Relaxed surfaces of YSi (Cmcm)

Miller indices refer to the conventional cell with roughly a = 4.3 Å, b = 10.6 Å, c = 3.8 Å. A slab's termination, or an adsorbate's site, needn't be the most stable one. Unless it was free, the lattice is the bulk crystal's, which may come from another functional.

A (010) slab (4 Si and 4 Y atoms), relaxed in r2SCAN:
8
Lattice="3.8393 0 0 0 4.2873 0 0 0 23.5419" pbc="T T F"
Y 0.96 0 7.732
Si 2.879 2.144 8.312
Si 0.96 2.144 9.926
Y 2.879 0 10.605
Y 0.96 2.144 12.937
Si 2.879 0 13.616
Si 0.96 0 15.23
Y 2.879 2.144 15.809

A (170) slab (16 Si and 16 Y atoms), relaxed in r2SCAN:
32
Lattice="3.8393 0 0 0 15.9069 0 0 0 26.7655" pbc="T T F"
Si 0.96 14.452 7.807
Y 2.879 0.752 7.859
Y 0.96 11.787 9.05
Si 0.96 2.55 9.107
Y 2.879 4.749 9.212
Si 2.879 13.985 9.249
Si 0.96 6.564 10.457
Y 2.879 8.845 10.458
Si 2.879 2.045 10.629
Y 0.96 15.732 10.63
Si 0.96 10.654 11.827
Y 0.96 3.815 11.96
Si 2.879 6.06 11.957
Y 2.879 12.916 12
Y 0.96 7.867 13.265
Si 2.879 10.119 13.324
Si 0.96 14.688 13.441
Y 2.879 1.033 13.501
Si 0.96 2.84 14.808
Y 2.879 5.085 14.806
Y 0.96 11.891 14.766
Si 2.879 14.153 14.939
Si 0.96 6.855 16.137
Y 2.879 9.075 16.135
Y 0.96 0.055 16.308
Si 2.879 2.336 16.308
Si 0.96 10.822 17.517
Y 0.96 4.151 17.553
Si 2.879 6.35 17.658
Y 2.879 13.02 17.716
Y 0.96 8.148 18.907
Si 2.879 10.355 18.959

A (151) slab (14 Si and 14 Y atoms), relaxed in r2SCAN:
28
Lattice="5.7551 0 0 -2.2296 8.8876 0 0 0 27.0268" pbc="T T F"
Y 3.864 3.655 7.824
Si 0.952 4.149 8.22
Si 2.405 6.073 8.583
Y -0.536 6.471 9.213
Y 1.259 1.471 9.386
Si 4.149 1.81 9.929
Si -0.311 3.859 10.401
Y 2.552 4.293 10.947
Y 2.247 7.935 10.965
Si -0.637 8.346 11.521
Si 2.848 1.548 12.024
Y -0.016 1.954 12.598
Y -0.332 5.656 12.779
Si 2.545 6.082 13.324
Si -1.913 8.127 13.703
Y 0.964 8.553 14.247
Y 2.878 3.368 14.429
Si 0.014 3.773 15.003
Si 1.27 5.863 15.506
Y 0.31 1.028 16.08
Y 4.14 6.274 16.061
Si 3.173 1.462 16.626
Si 4.468 3.511 17.098
Y 1.604 3.851 17.641
Y 1.168 7.738 17.814
Si -1.772 8.135 18.444
Si 1.91 1.172 18.807
Y 4.753 1.666 19.202

A (131) slab (14 Si and 14 Y atoms), relaxed in r2SCAN:
28
Lattice="5.7551 0 0 0.9643 6.8021 0 0 0 29.3761" pbc="T T F"
Y 3.844 5.765 7.738
Si 1.431 1.506 7.967
Si 0.957 6.358 8.065
Y 4.259 2.026 8.479
Y 1.297 3.907 9.774
Si 4.161 4.396 10.231
Si 5.444 6.545 10.231
Y 1.582 0.306 10.659
Y 4.457 2.086 12.108
Si 2.869 4.753 12.411
Si 1.583 2.643 12.522
Y 5.761 5.274 12.848
Y 1.914 0.277 14.301
Si 6.06 2.951 14.638
Si 4.787 0.807 14.739
Y 3.177 3.482 15.075
Y 6.05 5.287 16.528
Si 3.509 1.115 16.854
Si 3.187 5.808 16.965
Y 0.635 1.672 17.268
Y 3.51 3.452 18.718
Si 0.612 4.015 19.145
Si 1.895 6.165 19.145
Y 4.759 6.653 19.602
Y 0.833 1.733 20.897
Si 5.099 4.203 21.311
Si 3.66 2.253 21.409
Y 2.212 4.796 21.638

A (001) slab (8 Si and 8 Y atoms), relaxed in r2SCAN:
16
Lattice="4.2873 0 0 2.1436 5.2786 0 0 0 28.7374" pbc="T T F"
Si 2.144 0.635 7.595
Y 2.144 3.87 7.605
Y 4.287 1.483 9.517
Si 4.287 4.484 9.525
Si 2.144 0.786 11.486
Y 2.144 3.773 11.467
Y 4.287 1.476 13.395
Si 4.287 4.489 13.402
Si 2.144 0.79 15.335
Y 2.144 3.802 15.342
Y 4.287 1.505 17.27
Si 4.287 4.492 17.251
Si 2.144 0.795 19.213
Y 2.144 3.795 19.22
Y 4.287 1.409 21.132
Si 4.287 4.643 21.142

A (081) slab (18 Si and 18 Y atoms), relaxed in r2SCAN:
36
Lattice="4.2873 0 0 2.1436 16.2389 0 0 0 27.4622" pbc="T T F"
Y 4.287 0.306 7.748
Si 2.144 2.263 7.883
Y 2.144 12.857 9.005
Si 4.287 14.869 8.963
Y 4.287 2.952 9.773
Si 2.144 0.94 9.877
Y 2.144 9.23 10.205
Si 4.287 11.231 10.161
Si 4.287 13.561 11.073
Y 2.144 15.583 11.145
Y 2.144 5.573 11.412
Si 4.287 7.623 11.384
Si 4.287 9.933 12.285
Y 2.144 11.96 12.338
Si 4.287 3.983 12.597
Y 2.144 1.949 12.671
Si 4.287 6.301 13.501
Y 2.144 8.365 13.534
Y 4.287 14.538 13.928
Si 4.287 0.363 13.962
Y 2.144 4.716 14.791
Si 4.287 2.682 14.866
Y 4.287 10.944 15.124
Si 2.144 12.97 15.178
Y 2.144 1.092 16.05
Si 2.144 15.28 16.078
Y 4.287 7.32 16.318
Si 2.144 9.343 16.39
Si 2.144 11.673 17.302
Y 4.287 13.674 17.257
Si 2.144 5.725 17.585
Y 4.287 3.712 17.689
Si 2.144 8.034 18.499
Y 4.287 10.047 18.457
Si 2.144 4.402 19.579
Y 4.287 6.358 19.715

A (150) slab (14 Si and 14 Y atoms), relaxed in r2SCAN:
28
Lattice="3.8393 0 0 0 11.9475 0 0 0 28.0978" pbc="T T F"
Si 0.96 9.96 7.772
Y 2.879 0.208 8.078
Y 0.96 7.162 8.729
Si 2.879 9.332 9.15
Si 0.96 1.84 9.547
Y 2.879 4.087 9.824
Y 0.96 10.905 10.723
Si 2.879 1.173 10.986
Si 0.96 5.716 11.385
Y 2.879 7.945 11.753
Y 0.96 2.797 12.517
Si 2.879 5.014 12.823
Si 0.96 9.558 13.35
Y 2.879 11.8 13.695
Y 0.96 6.613 14.402
Si 2.879 8.854 14.748
Si 0.96 1.451 15.275
Y 2.879 3.668 15.581
Y 0.96 10.467 16.345
Si 2.879 0.749 16.713
Si 0.96 5.292 17.112
Y 2.879 7.507 17.375
Y 0.96 2.378 18.274
Si 2.879 4.625 18.551
Si 0.96 9.081 18.948
Y 2.879 11.25 19.369
Y 0.96 6.257 20.019
Si 2.879 8.452 20.326

A (110) slab (8 Si and 8 Y atoms), relaxed in r2SCAN:
16
Lattice="3.8393 0 0 0 5.6973 0 0 0 30.074" pbc="T T F"
Y 0.96 4.335 7.83
Si 0.96 1.465 8.68
Si 2.879 0.075 9.393
Y 2.879 3.021 10.505
Y 0.96 0.243 11.611
Si 0.96 3.16 12.755
Si 2.879 1.688 13.352
Y 2.879 4.602 14.48
Y 0.96 1.851 15.594
Si 0.96 4.765 16.722
Si 2.879 3.293 17.319
Y 2.879 0.512 18.463
Y 0.96 3.431 19.569
Si 0.96 0.68 20.681
Si 2.879 4.988 21.394
Y 2.879 2.118 22.244

A (130) slab (12 Si and 12 Y atoms), relaxed in r2SCAN:
24
Lattice="3.8393 0 0 0 8.3199 0 0 0 30.1349" pbc="T T F"
Si 0.96 5.377 7.758
Y 0.96 2.473 8.056
Y 2.879 7.553 8.415
Si 2.879 4.486 8.969
Si 0.96 0.486 10.306
Y 0.96 5.711 10.812
Y 2.879 2.569 11.196
Si 2.879 7.812 11.563
Si 0.96 3.775 13.101
Y 0.96 0.682 13.478
Y 2.879 5.883 13.92
Si 2.879 2.77 14.329
Si 0.96 7.101 15.806
Y 0.96 3.988 16.215
Y 2.879 0.87 16.657
Si 2.879 6.096 17.034
Si 0.96 2.059 18.572
Y 0.96 7.302 18.939
Y 2.879 4.16 19.322
Si 2.879 1.065 19.829
Si 0.96 5.385 21.166
Y 0.96 2.319 21.72
Y 2.879 7.398 22.079
Si 2.879 4.495 22.377

A (081) slab (18 Si and 18 Y atoms), relaxed in r2SCAN:
36
Lattice="4.2873 0 0 2.1436 16.2389 0 0 0 26.2142" pbc="T T F"
Y 4.287 0.323 7.754
Si 2.144 2.275 7.805
Y 4.287 6.478 8.537
Si 2.144 4.6 8.553
Y 2.144 12.897 8.976
Si 4.287 14.916 8.96
Y 4.287 3.043 9.8
Si 2.144 0.975 9.859
Y 2.144 9.204 10.116
Si 4.287 11.272 10.123
Si 4.287 13.578 11.068
Y 2.144 15.608 11.148
Y 2.144 5.576 11.374
Si 4.287 7.604 11.352
Si 4.287 9.927 12.23
Y 2.144 11.967 12.295
Y 2.144 1.919 12.71
Si 4.287 3.979 12.682
Si 4.287 6.317 13.532
Y 2.144 8.376 13.504
Y 4.287 14.567 13.919
Si 4.287 0.368 13.985
Y 2.144 4.719 14.84
Si 4.287 2.691 14.862
Y 4.287 10.927 15.066
Si 2.144 12.956 15.146
Y 2.144 1.091 16.098
Si 2.144 15.262 16.092
Y 4.287 7.252 16.414
Si 2.144 9.32 16.356
Y 4.287 13.637 17.238
Si 2.144 11.618 17.254
Y 4.287 3.818 17.677
Si 2.144 5.695 17.661
Si 2.144 8.02 18.41
Y 4.287 9.973 18.46

A (140) slab (20 Si and 20 Y atoms), relaxed in r2SCAN:
40
Lattice="3.8393 0 0 0 20.1382 0 0 0 26.774" pbc="T T F"
Si 0.96 17.753 7.808
Y 2.879 19.901 8.281
Y 0.96 14.895 8.498
Si 0.96 9.477 8.89
Si 2.879 17.001 9.123
Y 2.879 11.721 9.25
Y 0.96 6.637 9.548
Si 0.96 1.253 9.89
Si 2.879 8.752 10.212
Y 2.879 3.481 10.351
Y 0.96 18.42 10.83
Si 0.96 13.204 10.97
Si 2.879 0.46 11.259
Y 2.879 15.392 11.598
Y 0.96 10.207 11.872
Si 0.96 4.97 12.052
Si 2.879 12.393 12.337
Y 2.879 7.145 12.672
Y 0.96 1.944 12.905
Si 2.879 4.14 13.408
Si 0.96 16.823 13.366
Y 2.879 19.02 13.869
Y 0.96 13.819 14.102
Si 0.96 8.571 14.437
Si 2.879 15.994 14.721
Y 2.879 10.757 14.902
Y 0.96 5.572 15.176
Si 0.96 0.365 15.515
Si 2.879 7.76 15.804
Y 2.879 2.544 15.944
Y 0.96 17.483 16.423
Si 0.96 12.211 16.561
Si 2.879 19.71 16.884
Y 2.879 14.327 17.226
Y 0.96 9.242 17.524
Si 0.96 3.962 17.651
Si 2.879 11.487 17.884
Y 2.879 6.069 18.276
Y 0.96 1.063 18.493
Si 2.879 3.211 18.966

A (281) slab (20 Si and 20 Y atoms), relaxed in r2SCAN:
40
Lattice="8.7943 0 0 0.217 9.1604 0 0 0 25.8107" pbc="T T F"
Y 6.237 4.071 7.803
Si 3.623 5.258 7.81
Si 5.325 6.784 8.485
Y 2.63 7.939 8.497
Y 2.926 2.581 8.753
Si 0.147 3.797 8.777
Y 7.995 6.513 9.545
Si 1.903 5.366 9.552
Y 8.402 1.062 9.746
Si 5.653 2.214 9.848
Si 7.329 3.865 10.626
Y 4.582 5.011 10.711
Si 2.31 0.635 10.833
Y 5.241 8.638 10.836
Si 3.959 2.31 11.669
Y 1.238 3.479 11.695
Y 1.874 7.121 11.96
Si 7.947 8.295 11.966
Si 0.626 0.771 12.708
Y 6.709 1.949 12.745
Y 7.31 5.612 13.066
Si 4.599 6.789 13.102
Si 6.29 8.426 13.845
Y 3.351 0.439 13.85
Y 3.988 4.081 14.115
Si 1.266 5.251 14.142
Si 2.915 6.925 14.977
Y 0.201 8.083 14.974
Y 0.643 2.55 15.1
Si 6.69 3.695 15.185
Si 8.366 5.346 15.963
Y 5.617 6.499 16.065
Y 6.024 1.048 16.266
Si 3.322 2.195 16.258
Si 5.078 3.764 17.034
Y 2.299 4.98 17.058
Si 8.694 0.776 17.326
Y 2.812 8.782 17.313
Si 1.602 2.303 18
Y 7.782 3.49 18.008

A (350) slab (18 Si and 18 Y atoms), relaxed in r2SCAN:
36
Lattice="3.8393 0 0 0 19.1221 0 0 0 26.6575" pbc="T T F"
Y 0.96 17.887 7.871
Si 0.96 1.659 8.173
Y 0.96 12.35 9.047
Si 2.879 0.487 9.124
Si 0.96 15.263 9.286
Y 2.879 3.613 9.403
Y 0.96 6.852 10.006
Si 2.879 14.058 10.282
Si 0.96 9.767 10.49
Y 2.879 17.163 10.739
Y 0.96 1.169 11.21
Si 2.879 8.544 11.435
Si 0.96 4.295 11.573
Y 2.879 11.616 11.977
Y 0.96 14.7 12.403
Si 2.879 2.993 12.498
Si 0.96 17.802 12.886
Y 2.879 6.056 13.042
Y 0.96 9.13 13.615
Si 2.879 16.505 13.771
Si 0.96 12.192 14.159
Y 2.879 0.485 14.254
Y 0.96 3.57 14.681
Si 2.879 10.891 15.085
Si 0.96 6.642 15.222
Y 2.879 14.016 15.447
Y 0.96 17.145 15.919
Si 2.879 5.418 16.167
Si 0.96 1.127 16.376
Y 2.879 8.333 16.652
Y 0.96 11.573 17.254
Si 2.879 19.044 17.372
Si 0.96 14.698 17.533
Y 2.879 2.836 17.61
Si 2.879 13.527 18.485
Y 2.879 16.421 18.786
